Relaxed structures from a DFT study of the reaction Si-CH3 + H2S → Si-SH + CH4 of one molecule with one Si-CH3 bond in organosilicate glass (SiCOH) with two methyl groups to three Si (modelled as Si27C18O45H54)

They can include metastable forms, forms that only their symmetry keeps from distorting, and reference structures, such as a clean host or a free molecule. Many lattices were held, and may come from another functional. Learned potentials proposed many of the starting structures, and made any amorphous part.

A cell of the film with the gas or its products, at a minimum along the reaction's path (18 C, 56 H, 45 O, 1 S and 27 Si atoms), relaxed in r2SCAN+rVV10:
147
Lattice="12.1381 -0.1756 0.0355 -0.1779 12.2876 0.3125 0.0369 0.3095 12.2571" pbc="T T T"
O 1.113 7.372 0.209
H 10.769 5.213 0.262
C 4.416 10.449 0.504
O 1.967 11.834 0.563
H 9.235 3.052 0.673
H 3.97 9.468 0.715
O 4.215 0.964 0.942
C 9.834 2.156 0.85
Si 10.689 9.356 0.939
H 5.448 10.438 0.862
H 9.153 1.322 1.047
O 7.133 4.522 1.044
Si 5.615 1.713 1.179
C 11.281 5.245 1.228
O 4.726 6.802 1.193
H 8.286 9.015 1.223
O 11.762 10.559 1.202
H 11.916 4.36 1.292
H 8.689 10.739 1.266
Si 3.394 11.752 1.301
Si 0.116 6.955 1.434
O 6.723 0.61 1.643
C 9.021 9.744 1.58
O 11.225 8.02 1.677
H 10.418 2.327 1.761
H 10.516 5.182 2.01
O 5.541 2.871 2.322
Si 6.576 4.13 2.544
H 8.997 9.721 2.672
Si 4.967 6.729 2.781
O 1.022 6.751 2.766
O 3.158 11.438 2.879
O 6.478 10.538 3.117
O 5.731 5.366 3.17
O 5.88 7.988 3.242
O 8.605 -0.029 3.343
O 2.177 9.038 3.327
Si 6.854 12.103 3.331
H 8.49 2.811 3.365
O 3.553 6.772 3.554
H 11.484 12.109 3.551
C 7.969 3.727 3.662
H 8.694 4.549 3.667
Si 2.103 7.464 3.721
H 11.018 10.451 3.922
H 1.385 1.092 4.035
Si 2.957 10.295 3.987
Si 5.888 9.366 4.073
O 6.134 0.392 4.23
H 0.316 2.494 4.213
C 11.081 11.463 4.335
H 2.065 2.682 4.393
H 10.934 5.867 4.386
O 4.39 9.76 4.536
C 1.222 2.014 4.599
H 7.612 3.594 4.685
H 10.831 7.602 4.716
Si 9.439 12.018 4.92
C 10.949 6.617 5.182
O 2.153 10.896 5.244
H 11.799 11.425 5.16
O 1.641 7.311 5.255
O 9.658 1.145 5.416
O 6.796 9.235 5.4
Si 5.784 0.389 5.826
H 10.085 6.446 5.832
O 8.814 10.859 5.879
O 4.205 0.109 6.013
H 5.625 2.802 6.065
H 10.21 4.082 6.054
Si 0.383 6.718 6.103
H 7.288 2.227 6.314
Si 1.104 1.712 6.422
C 6.237 2.02 6.527
O 0.745 5.179 6.503
Si 7.463 10.229 6.52
Si 2.693 11.523 6.658
Si 10.131 1.77 6.846
H 3.843 5.32 6.813
O 6.419 11.444 6.85
O 1.757 0.29 6.871
C 9.786 3.573 6.923
O 11.721 1.509 7.022
H 8.717 3.802 6.974
O 1.923 2.895 7.193
O 0.271 7.639 7.432
H 6.086 2.056 7.609
Si 1.696 4.447 7.612
H 8.32 8.304 7.707
H 2.282 9.355 7.676
H 3.999 9.769 7.747
H 10.267 3.987 7.817
C 3.322 5.297 7.777
C 2.986 10.171 7.868
O 9.318 0.989 8.019
C 7.832 9.236 8.011
H 3.191 6.331 8.115
H 3.968 4.784 8.499
H 6.907 8.979 8.533
H 3.52 0.965 8.624
H 8.494 9.758 8.706
H 2.859 10.495 8.904
O 0.848 4.478 9.002
H 9.757 6.943 8.953
Si -0.057 7.898 8.991
H 4.934 12.143 8.99
O 11.809 9.322 9.193
Si 9.437 0.344 9.499
S 4.512 0.733 9.498
H 7.247 4.168 9.541
H 10.828 5.674 9.574
C 10.623 6.749 9.595
O 10.15 11.274 9.69
O 1.285 7.531 9.832
H 7.054 11.559 9.802
H 6.328 7.577 10.051
H 2.055 1.829 10.229
H 7.185 0.83 10.346
H 3.296 3.1 10.346
Si 11.282 10.326 10.33
H 8.11 5.481 10.358
O 10.18 1.404 10.473
C 7.739 4.458 10.477
C 7.602 12.215 10.486
H 8.601 3.798 10.613
Si 1.058 4.037 10.553
H 10.344 7.035 10.614
C 2.339 2.749 10.749
O 0.339 11.424 10.908
C 6.196 7.857 11.101
H 5.952 8.922 11.146
O 11.744 3.395 11.151
Si 1.851 6.933 11.213
O 3.445 7.165 11.201
O 1.511 5.364 11.374
H 7.701 11.692 11.444
O 5.214 5.237 11.595
H 7.157 7.709 11.607
O 10.659 9.457 11.567
Si 10.99 2.068 11.708
H 4.449 10.899 11.676
H 2.5 2.502 11.801
Si 6.545 4.324 11.863
Si 4.881 6.819 11.858
O 6.116 2.754 12.06
O 12.13 1.033 12.224
Si 0.469 12.029 12.417

A cell of the film with the gas or its products, at a minimum along the reaction's path (18 C, 56 H, 45 O, 1 S and 27 Si atoms), relaxed in r2SCAN+rVV10:
147
Lattice="12.1381 -0.1756 0.0355 -0.1779 12.2876 0.3125 0.0369 0.3095 12.2571" pbc="T T T"
O 11.936 0.682 0.189
O 1.163 7.262 0.253
H 10.842 5.169 0.398
Si 0.327 11.705 0.395
H 3.886 9.626 0.533
C 4.352 10.619 0.492
H 9.263 3.261 0.583
C 9.767 2.32 0.808
O 1.862 11.888 0.788
H 9.005 1.544 0.944
H 5.37 10.537 0.885
O 4.133 1.035 1.132
O 7.147 4.517 1.071
Si 10.73 9.215 1.211
Si 5.549 1.779 1.28
H 12.042 4.263 1.318
C 11.405 5.151 1.336
O 4.638 6.758 1.275
O 11.707 10.507 1.438
Si 3.331 11.813 1.446
Si 0.256 6.847 1.54
H 8.584 10.35 1.508
O 6.685 0.69 1.707
H 8.423 8.599 1.693
H 10.282 2.444 1.765
O 11.41 7.92 1.9
C 9.063 9.458 1.92
H 10.688 5.039 2.156
O 5.521 2.954 2.405
Si 6.626 4.158 2.594
O 1.231 6.615 2.82
Si 5.033 6.759 2.836
H 9.091 9.566 3.009
O 3.197 11.402 3.01
O 5.875 5.444 3.226
O 5.945 8.063 3.154
O 6.479 10.633 3.179
O 8.676 0.017 3.273
H 11.816 0.057 3.346
H 8.526 2.782 3.356
O 2.244 8.982 3.389
Si 6.899 12.186 3.374
H -0.015 2.483 3.506
H 1.408 3.526 3.65
C 8.01 3.683 3.697
O 3.696 6.783 3.741
H 8.742 4.497 3.758
Si 2.21 7.413 3.816
H 11.22 10.652 3.893
Si 5.956 9.386 4.076
Si 3.015 10.223 4.088
C 0.528 3.15 4.183
O 6.293 0.52 4.333
H 12.023 3.833 4.44
H 10.928 6.238 4.421
C 11.191 11.638 4.363
O 4.463 9.706 4.595
H 7.64 3.49 4.709
H 10.82 7.948 4.854
Si 9.489 12.071 4.87
H 11.831 11.59 5.248
C 10.94 6.939 5.262
O 1.685 7.303 5.33
O 1.95 1.005 5.369
O 9.594 1.162 5.428
O 6.911 9.189 5.361
O 2.208 10.759 5.377
Si 1.036 2.292 5.732
O 8.913 10.836 5.761
Si 5.884 0.346 5.906
H 10.068 6.726 5.892
Si 0.354 6.977 6.207
H 5.669 2.737 6.343
H 10.107 4.121 6.261
Si 2.548 12.036 6.333
O 4.139 12.263 6.306
Si 7.601 10.184 6.466
O 11.893 1.598 6.638
O 1.937 3.261 6.674
Si 10.278 1.732 6.796
C 6.176 1.9 6.836
O 0.521 5.464 6.775
O 6.563 11.391 6.835
H 7.243 2.126 6.909
H 3.698 5.714 6.872
C 9.81 3.485 7.101
H 8.738 3.62 7.268
H 4.906 8.119 7.416
H 3.27 8.819 7.367
O 0.329 8.011 7.455
Si 1.647 4.585 7.567
H 8.753 8.41 7.628
H 5.77 1.812 7.849
C 3.229 5.48 7.834
H 4.666 9.848 7.773
C 4.236 8.85 7.875
C 8.062 9.202 7.936
O 9.793 0.766 8.004
H 10.342 3.846 7.988
H 0.712 11.992 8.14
S 2.013 11.718 8.349
H 3.929 4.865 8.413
H 3.083 6.422 8.37
H 7.176 8.735 8.374
H 8.559 9.805 8.7
H 9.861 6.817 8.864
H 4.091 8.615 8.931
O 0.928 4.155 8.958
Si -0.04 8.026 9.031
H 11.07 5.634 9.397
O 11.65 9.378 9.398
Si 9.485 0.393 9.55
C 10.742 6.674 9.498
H 6.982 11.965 9.523
H 7.152 4.227 9.563
H 7.234 1.349 9.801
C 7.681 0.354 9.896
O 1.301 7.646 9.873
O 9.922 11.2 10.147
H 6.393 7.741 10.224
H 2.284 1.739 10.317
H 3.473 3.047 10.431
H 8.158 5.397 10.425
O 10.229 1.479 10.494
Si 1.2 3.927 10.542
C 7.692 4.409 10.499
H 10.43 6.839 10.536
H 8.488 3.662 10.577
Si 11.151 10.274 10.628
C 2.515 2.684 10.821
O 0.217 11.397 11.149
O 11.915 3.33 11.242
O 1.623 5.352 11.201
Si 1.895 6.939 11.194
O 3.482 7.229 11.209
H 7.32 12.301 11.235
C 6.231 7.939 11.289
H 5.994 9.001 11.402
O 5.227 5.293 11.625
H 4.438 11.225 11.695
Si 10.998 2.106 11.777
H 7.174 7.745 11.813
O 10.659 9.307 11.843
H 2.655 2.481 11.885
Si 6.515 4.331 11.907
Si 4.884 6.864 11.931
O 6.002 2.788 12.128

A cell of the film after the reaction, with the volatile product taken out (17 C, 52 H, 45 O, 1 S and 27 Si atoms), relaxed in r2SCAN+rVV10:
142
Lattice="12.1381 -0.1756 0.0355 -0.1779 12.2876 0.3125 0.0369 0.3095 12.2571" pbc="T T T"
O 11.971 0.728 0.177
O 1.158 7.294 0.204
H 10.843 5.185 0.369
Si 0.333 11.737 0.398
C 4.347 10.612 0.515
H 9.281 3.287 0.571
H 3.884 9.619 0.577
C 9.782 2.343 0.789
O 1.86 11.888 0.831
H 9.019 1.568 0.921
H 5.369 10.539 0.897
O 4.148 1.039 1.121
O 7.141 4.537 1.065
Si 10.706 9.255 1.167
Si 5.556 1.796 1.282
H 12.046 4.297 1.304
C 11.405 5.182 1.307
O 4.625 6.755 1.257
O 11.668 10.553 1.421
Si 0.251 6.885 1.494
H 8.536 10.35 1.467
Si 3.34 11.82 1.466
H 8.41 8.594 1.639
O 6.701 0.725 1.729
H 10.3 2.459 1.746
O 11.399 7.958 1.838
C 9.033 9.464 1.873
H 10.687 5.081 2.128
O 5.507 2.981 2.397
Si 6.617 4.181 2.587
O 1.223 6.666 2.777
Si 5.022 6.779 2.816
H 9.057 9.566 2.962
O 3.226 11.434 3.04
O 5.923 8.097 3.113
O 5.873 5.474 3.218
O 6.471 10.672 3.199
O 8.719 0.007 3.256
H 8.536 2.819 3.316
H 11.858 -0.033 3.414
O 2.26 9.015 3.369
Si 6.935 12.215 3.388
H 12.026 2.243 3.675
H 1.409 3.326 3.674
C 7.996 3.694 3.688
O 3.684 6.803 3.721
H 8.71 4.519 3.796
Si 2.202 7.445 3.787
H 11.186 10.583 3.957
Si 5.958 9.399 4.064
Si 3.03 10.239 4.099
C 0.514 3.073 4.253
O 6.397 0.574 4.374
H -0.036 4.003 4.434
H 10.907 6.257 4.386
C 11.189 11.571 4.424
O 4.473 9.71 4.613
H 7.618 3.446 4.684
H 10.797 7.964 4.831
Si 9.495 12.077 4.887
C 10.917 6.952 5.232
O 1.658 7.336 5.294
O 6.933 9.167 5.328
H 11.809 11.504 5.322
O 9.627 1.192 5.405
O 2.217 10.75 5.394
O 1.826 0.927 5.555
Si 0.987 2.276 5.848
O 8.855 10.893 5.804
O 4.298 0.114 5.865
Si 5.891 0.356 5.912
H 10.047 6.734 5.86
H 10.1 4.178 6.2
Si 0.334 6.987 6.172
Si 2.576 12.002 6.372
H 5.838 2.737 6.474
Si 7.558 10.174 6.463
O 1.938 3.26 6.728
O 0.517 5.469 6.722
O 11.824 1.699 6.779
Si 10.204 1.807 6.803
H 3.718 5.69 6.771
O 6.449 11.317 6.827
C 6.219 1.83 6.955
C 9.702 3.565 7.014
H 8.618 3.706 7.05
H 7.284 1.952 7.162
O 0.298 8.007 7.435
Si 1.655 4.633 7.548
H 8.797 8.459 7.618
C 3.233 5.561 7.744
H 5.7 1.717 7.914
H 10.131 3.947 7.948
C 8.026 9.175 7.921
O 9.62 0.883 8.003
H 3.071 6.554 8.174
H 7.162 8.613 8.287
H 1.107 11.003 8.261
H 3.924 5.017 8.4
S 2.34 11.52 8.409
H 8.431 9.78 8.736
H 9.822 6.902 8.896
O 0.95 4.277 8.964
Si -0.032 8.017 9.02
H 11 5.679 9.411
O 11.755 9.397 9.398
Si 9.479 0.413 9.544
C 10.708 6.729 9.514
H 7.175 4.211 9.559
H 6.985 11.905 9.648
O 1.308 7.572 9.826
C 7.708 0.272 10.024
H 7.213 1.249 10.027
O 10.003 11.239 10.014
H 2.231 1.743 10.218
H 6.418 7.785 10.237
H 3.461 3.014 10.35
H 8.167 5.398 10.414
O 10.252 1.483 10.483
Si 1.216 3.954 10.531
C 7.707 4.409 10.498
H 8.506 3.668 10.59
H 10.421 6.907 10.557
Si 11.193 10.319 10.588
C 2.5 2.665 10.747
O 0.246 11.432 11.149
O 11.921 3.362 11.211
Si 1.915 6.932 11.176
O 3.497 7.249 11.182
O 1.675 5.34 11.253
C 6.251 7.952 11.305
H 7.438 12.146 11.348
H 6.024 9.013 11.45
O 5.236 5.306 11.599
H 4.42 11.203 11.714
Si 11.017 2.133 11.757
H 2.653 2.426 11.802
H 7.189 7.733 11.828
O 10.638 9.376 11.794
Si 6.52 4.342 11.898
Si 4.891 6.874 11.914
O 6.01 2.8 12.127

A cell of the film after the reaction, with the volatile product taken out (17 C, 52 H, 45 O, 1 S and 27 Si atoms), relaxed in r2SCAN+rVV10:
142
Lattice="12.1381 -0.1756 0.0355 -0.1779 12.2876 0.3125 0.0369 0.3095 12.2571" pbc="T T T"
H 10.823 5.184 0.325
H 9.258 3.226 0.622
C 4.415 10.666 0.568
H 3.978 9.664 0.668
O 1.915 11.908 0.675
C 9.819 2.31 0.816
H 9.103 1.5 0.99
Si 10.657 9.387 0.995
H 5.432 10.638 0.966
O 4.127 1.118 1.067
O 7.105 4.63 1.098
O 4.617 6.879 1.231
Si 5.521 1.888 1.279
H 12.029 4.381 1.329
C 11.357 5.242 1.277
O 11.71 10.609 1.27
H 8.61 10.69 1.348
Si 0.147 6.985 1.427
H 8.283 8.949 1.366
Si 3.343 11.89 1.422
H 10.379 2.457 1.745
O 11.24 8.036 1.665
C 8.994 9.72 1.682
O 6.66 0.834 1.776
H 10.617 5.152 2.08
O 5.426 3.08 2.384
Si 6.533 4.279 2.604
O 1.088 6.846 2.742
Si 4.946 6.889 2.805
H 9 9.73 2.776
O 3.123 11.563 3.002
Si 7.057 0.02 3.115
O 5.772 5.57 3.222
O 5.843 8.197 3.152
O 6.425 10.765 3.213
O 8.66 0.093 3.309
H 8.46 2.934 3.331
O 2.166 9.159 3.377
H 11.533 12.144 3.588
C 7.889 3.779 3.729
O 3.571 6.922 3.651
Si 2.097 7.58 3.754
H 8.579 4.613 3.893
H 1.547 1.253 3.969
H 11.031 10.506 3.99
H 0.151 2.333 4.088
Si 5.878 9.511 4.084
Si 2.944 10.388 4.087
H 1.791 2.984 4.232
H 10.865 6.079 4.331
O 6.326 0.642 4.418
C 11.102 11.526 4.379
C 1.152 2.132 4.487
O 4.388 9.86 4.603
H 7.489 3.477 4.701
H 10.75 7.8 4.72
Si 9.458 12.126 4.916
C 10.867 6.8 5.153
H 11.803 11.5 5.219
O 1.567 7.429 5.263
O 9.699 1.255 5.402
O 6.834 9.286 5.363
O 2.141 10.922 5.382
H 9.992 6.603 5.782
O 4.228 0.193 5.92
O 8.777 10.996 5.87
Si 5.826 0.447 5.963
H 10.147 4.23 6.055
Si 0.285 6.871 6.096
Si 1.114 1.91 6.326
H 5.693 2.824 6.515
O 0.615 5.326 6.493
Si 7.476 10.267 6.511
H 3.751 5.58 6.719
Si 2.706 11.715 6.696
O 1.754 0.491 6.809
Si 10.153 1.914 6.823
C 9.703 3.694 6.898
H 8.623 3.868 6.887
O 6.378 11.413 6.899
O 11.755 1.751 6.986
C 6.146 1.941 6.977
O 1.974 3.106 7.018
H 7.213 2.116 7.127
O 0.159 7.784 7.429
Si 1.656 4.613 7.534
H 8.729 8.534 7.622
C 3.231 5.555 7.683
H 10.115 4.126 7.817
C 7.94 9.224 7.94
O 9.403 1.09 8.005
H 5.687 1.808 7.964
H 3.051 6.59 7.994
H 7.079 8.633 8.265
S 3.196 10.441 8.308
H 3.9 5.093 8.419
H 1.916 10.32 8.709
H 8.318 9.8 8.787
O 0.847 4.518 8.944
Si -0.083 7.98 9.012
H 9.711 7.049 9.079
O 11.826 9.408 9.281
Si 9.44 0.445 9.489
H 7.209 4.264 9.595
H 10.818 5.755 9.577
H 6.966 11.863 9.624
C 10.615 6.828 9.656
O 10.111 11.34 9.727
O 1.282 7.555 9.786
H 2.085 1.832 10.013
H 3.34 3.076 10.135
H 6.33 7.879 10.169
H 7.201 1.048 10.296
H 8.137 5.519 10.426
Si 11.239 10.407 10.398
C 7.547 12.401 10.381
O 10.194 1.47 10.491
Si 1.127 4.048 10.475
C 7.718 4.514 10.534
C 2.395 2.725 10.567
H 8.546 3.811 10.659
H 10.402 7.068 10.703
O 0.29 11.505 10.99
O 11.829 3.426 11.134
Si 1.873 6.96 11.162
O 3.45 7.288 11.173
C 6.194 8.044 11.242
O 1.629 5.368 11.29
H 7.553 11.796 11.296
H 5.964 9.103 11.392
H 2.597 2.437 11.602
O 5.226 5.388 11.605
O 10.594 9.537 11.619
Si 11.003 2.155 11.717
H 7.148 7.829 11.737
H 4.495 11.207 11.755
Si 6.514 4.436 11.918
Si 4.861 6.957 11.892
O 6.018 2.886 12.134
O 12.085 1.1 12.314
O 1.129 7.675 12.411
Si 0.42 12.097 12.506

A cell of the film after the gas was taken out (18 C, 54 H, 45 O and 27 Si atoms), relaxed in r2SCAN+rVV10:
144
Lattice="12.1381 -0.1756 0.0355 -0.1779 12.2876 0.3125 0.0369 0.3095 12.2571" pbc="T T T"
H 10.831 5.075 0.31
C 4.402 10.585 0.51
H 9.268 3.135 0.587
H 3.947 9.587 0.559
O 1.888 11.795 0.681
C 9.805 2.202 0.77
H 9.067 1.404 0.911
H 5.41 10.526 0.927
O 4.095 1.024 1.042
Si 10.639 9.263 0.982
O 7.094 4.515 1.063
O 4.622 6.772 1.203
Si 5.497 1.781 1.252
H 12.033 4.267 1.313
C 11.361 5.127 1.265
H 8.574 10.541 1.327
O 11.683 10.492 1.256
Si 0.146 6.871 1.428
H 8.273 8.797 1.365
Si 3.33 11.787 1.398
O 6.622 0.713 1.746
H 10.349 2.313 1.713
O 11.233 7.918 1.656
C 8.973 9.582 1.671
H 10.617 5.03 2.064
O 5.413 2.971 2.359
Si 6.528 4.165 2.572
O 1.072 6.736 2.754
Si 4.946 6.775 2.778
H 8.982 9.603 2.764
O 3.159 11.443 2.976
O 5.843 8.079 3.132
O 5.772 5.457 3.193
O 6.413 10.643 3.179
O 8.641 -0.015 3.251
H 8.45 2.81 3.297
O 2.176 9.05 3.353
Si 6.858 12.188 3.394
H 11.499 12.004 3.479
O 3.57 6.806 3.621
C 7.89 3.664 3.689
Si 2.103 7.474 3.741
H 8.589 4.495 3.833
H 1.043 1.23 3.869
H 11.02 10.38 3.953
H 1.003 2.986 4.141
Si 5.878 9.394 4.063
Si 2.953 10.28 4.068
H 2.53 2.103 4.247
H 10.887 5.967 4.326
C 11.091 11.414 4.303
O 6.312 0.506 4.396
C 1.458 2.043 4.467
O 4.391 9.736 4.597
H 7.5 3.38 4.67
H 10.779 7.689 4.711
Si 9.454 12.026 4.848
C 10.893 6.69 5.147
H 11.806 11.422 5.131
O 9.705 1.162 5.319
O 1.593 7.335 5.26
O 6.847 9.174 5.334
O 2.147 10.822 5.351
H 10.019 6.498 5.779
O 8.782 10.903 5.815
Si 5.83 0.318 5.949
H 10.127 4.146 5.987
Si 0.313 6.762 6.088
Si 1.223 1.82 6.281
O 4.059 12.36 6.259
H 5.733 2.703 6.479
O 0.654 5.218 6.481
Si 7.502 10.157 6.473
Si 10.209 1.823 6.721
Si 2.706 11.571 6.702
O 1.788 0.394 6.819
O 11.817 1.703 6.804
C 9.724 3.591 6.838
H 3.784 5.52 6.765
C 6.189 1.82 6.941
H 8.642 3.742 6.867
O 6.397 11.288 6.885
O 2.037 3.016 7.032
H 7.261 1.987 7.059
O 0.184 7.668 7.425
Si 1.687 4.517 7.538
H 8.867 8.504 7.575
H 10.159 4.02 7.748
C 3.244 5.485 7.718
H 3.736 9.622 7.757
O 9.521 0.968 7.92
H 5.754 1.707 7.94
C 8.016 9.118 7.89
H 3.037 6.514 8.029
C 3.007 10.38 8.062
H 7.205 8.449 8.191
H 2.08 9.873 8.345
H 3.905 5.034 8.468
H 8.334 9.706 8.755
O 0.859 4.415 8.938
H 9.715 6.867 9.005
Si 12.035 7.684 9.037
H 3.391 10.89 8.952
O 11.761 9.277 9.255
Si 9.477 0.373 9.422
H 7.005 11.794 9.527
H 7.18 4.17 9.558
H 10.833 5.608 9.565
C 10.604 6.677 9.616
O 10.107 11.246 9.747
O 1.257 7.461 9.799
H 2.091 1.732 9.992
H 7.211 1.05 10.089
H 3.359 2.964 10.122
H 6.33 7.76 10.134
C 7.558 12.385 10.265
O 10.208 1.421 10.42
H 8.147 5.383 10.407
Si 11.225 10.282 10.387
Si 1.148 3.947 10.469
C 7.699 4.389 10.499
C 2.412 2.619 10.552
H 8.506 3.66 10.609
H 10.35 6.934 10.65
O 0.297 11.354 10.979
O 11.857 3.328 11.141
O 3.453 7.203 11.149
Si 1.875 6.863 11.161
C 6.204 7.924 11.209
H 7.525 11.853 11.223
O 1.655 5.267 11.281
H 5.991 8.986 11.366
H 2.61 2.323 11.586
O 5.212 5.279 11.573
O 10.577 9.411 11.608
Si 11.004 2.057 11.68
H 7.16 7.696 11.694
H 4.511 11.172 11.709
Si 6.498 4.321 11.886
Si 4.862 6.851 11.864
O 5.994 2.775 12.105
O 12.057 0.969 12.267
O 1.147 7.562 12.426
Si 0.401 11.969 12.488

A cell of the film with the gas or its products, at a minimum along the reaction's path (18 C, 56 H, 45 O, 1 S and 27 Si atoms), relaxed in r2SCAN+rVV10:
147
Lattice="12.579 0.0609 0.2249 0.062 11.8359 0.0011 0.2299 -0.0009 12.4264" pbc="T T T"
H 1.643 6.085 0.182
C 6.887 8.836 0.172
C 11.32 2.593 0.328
H 12.587 7.145 0.316
H 7.775 8.207 0.292
Si 2.661 9.012 0.293
Si 4.333 11.604 0.278
O 12.358 11.76 0.329
H 10.341 2.117 0.441
O 1.095 9.429 0.371
O 8.171 11.383 0.363
S 0.364 5.864 0.528
H 6.017 8.28 0.531
H 3.477 3.83 0.603
H 8.585 5.632 0.78
Si 2.201 1.825 1.149
H 10.186 6.319 1.079
C 10.91 9.427 1.083
Si 7.068 10.424 1.09
O 5.654 11.23 1.117
O 3.329 0.661 1.235
Si 12.464 10.394 1.176
H 11.642 2.941 1.315
H 5.632 4.748 1.306
H 10.052 10.054 1.341
H 5.929 6.487 1.356
C 2.933 3.465 1.48
H 9.846 4.643 1.535
C 9.423 5.651 1.487
H 2.155 4.19 1.732
H 4.31 5.858 1.709
C 5.378 5.673 1.835
H 10.933 8.568 1.762
H 4.259 8.239 2.044
C 3.189 8.439 1.96
O 1.053 1.476 2.24
H 3.63 3.413 2.322
H 2.64 7.546 2.277
O 0.218 10.794 2.49
H 8.897 1.76 2.6
O 7.537 10.201 2.63
H 2.947 9.234 2.677
Si 8.841 6.203 3.139
O 8.408 7.764 3.064
Si 0.346 0.394 3.206
O 7.542 5.316 3.581
Si 5.919 5.516 3.581
C 8.725 1.678 3.68
O 11.496 1.081 3.844
H 2.669 5.285 3.781
Si 8.126 9.209 3.771
H 10.443 10.051 3.781
H 8.272 0.699 3.858
H 8.006 2.454 3.96
H 0.934 5.389 4.146
O 5.252 4.214 4.287
O 9.979 6.007 4.295
O 1.282 0.151 4.507
O 5.547 6.827 4.49
C 9.669 9.853 4.528
Si 10.311 1.915 4.572
O 10.709 3.502 4.608
C 1.937 5.404 4.585
O 6.985 8.996 4.93
H 2.098 6.39 5.035
H 9.503 10.769 5.101
H 4.859 1.336 5.194
O 1.852 2.61 5.202
H 10.058 9.094 5.217
Si 10.237 4.845 5.393
H 6.554 1.732 5.528
Si 6.331 7.688 5.626
Si 1.523 1.133 5.77
Si 5.166 3.686 5.839
Si 2.152 4.085 5.845
C 5.523 1.892 5.862
O 10.243 1.428 6.134
O 8.885 4.537 6.241
O 7.521 6.784 6.261
O 3.682 4.068 6.418
O 11.41 5.319 6.41
H 7.364 11.088 6.464
O 2.734 0.62 6.697
O 0.191 1.124 6.667
O 6.264 4.492 6.735
H 0.222 7.986 6.711
O 5.314 8.09 6.811
H 5.434 1.464 6.863
H 11.789 9.493 6.856
Si 7.645 5.312 6.966
O 1.117 4.282 7.095
H 8.403 0.388 7.265
O 4.129 10.334 7.337
H 8.799 10.49 7.313
C 8.002 11.239 7.343
Si 11.291 1.598 7.359
C 12.176 8.72 7.531
Si 12.119 4.558 7.682
Si 2.966 11.332 7.848
O 11.344 3.13 7.867
H 11.324 8.144 7.904
Si 4.898 9.081 8.014
O 1.59 10.525 8.007
O 10.816 0.596 8.53
H 2.558 5.631 8.588
H 4.09 3.091 8.664
Si 0.535 9.481 8.657
C 7.945 5.53 8.768
O 6.19 9.636 8.816
H 8.745 6.258 8.935
Si 7 11.058 8.858
O 5.903 0.48 8.965
O 3.935 8.34 9.062
O 3.314 0.166 9.261
H 8.225 4.592 9.256
C 11.942 5.485 9.252
H 7.044 5.916 9.257
H 12.476 6.438 9.251
H 10.886 5.677 9.465
C 2.75 5.875 9.635
O 1.337 8.413 9.589
C 4.359 2.787 9.68
Si 4.613 0.982 9.825
O 12.084 10.403 9.806
H 3.747 5.492 9.878
Si 11.457 11.886 9.945
H 5.251 3.345 9.982
Si 2.749 7.676 9.954
H 8.149 2.235 10.124
H 12.338 4.885 10.078
H 2.024 5.335 10.249
O 7.878 11.022 10.224
H 3.529 3.075 10.335
O 12.501 1.124 10.471
O 10.25 11.814 11.007
C 8.075 1.891 11.162
Si 8.601 0.128 11.292
O 4.89 0.604 11.381
H 7.037 2.005 11.486
O 3.045 7.892 11.546
H 6.969 9.024 11.53
H 8.699 2.545 11.779
Si 12.748 1.373 12.068
O 1.71 1.797 12.1
H 11.438 3.467 12.107
O 3.783 10.277 12.233
H 10.986 9.066 12.485
